Relaxed surfaces of VTi2C3 (P-3m1)

Miller indices refer to the conventional cell with roughly a = 3.0 Å, c = 7.4 Å. A slab's termination, or an adsorbate's site, needn't be the most stable one. Unless it was free, the lattice is the bulk crystal's, which may come from another functional.

A (10-12) slab (15 C, 10 Ti and 5 V atoms), relaxed in r2SCAN:
30
Lattice="3.0124 0 0 0 9.0481 0 0 0 23.2928" pbc="T T F"
C 0 3.03 7.321
Ti 1.506 1.493 7.431
C 0 6.096 7.396
C 0 8.977 7.361
Ti 1.506 4.559 7.467
V 1.506 7.53 7.578
C 1.506 1.522 9.486
Ti 0 3.056 9.545
C 1.506 4.576 9.525
C 1.506 7.504 9.483
Ti 0 0.014 9.552
V 0 6.004 9.589
C 0 0.011 11.646
V 1.506 4.535 11.646
C 0 6.001 11.623
Ti 1.506 7.522 11.638
Ti 1.506 1.548 11.655
C 0 3.069 11.67
Ti 0 0.008 13.741
V 0 3.067 13.704
Ti 0 6.014 13.747
C 1.506 1.566 13.81
C 1.506 4.495 13.767
C 1.506 7.549 13.807
V 1.506 1.54 15.715
Ti 1.506 4.511 15.826
C 0 0.094 15.932
C 0 2.974 15.896
Ti 1.506 7.577 15.862
C 0 6.04 15.972
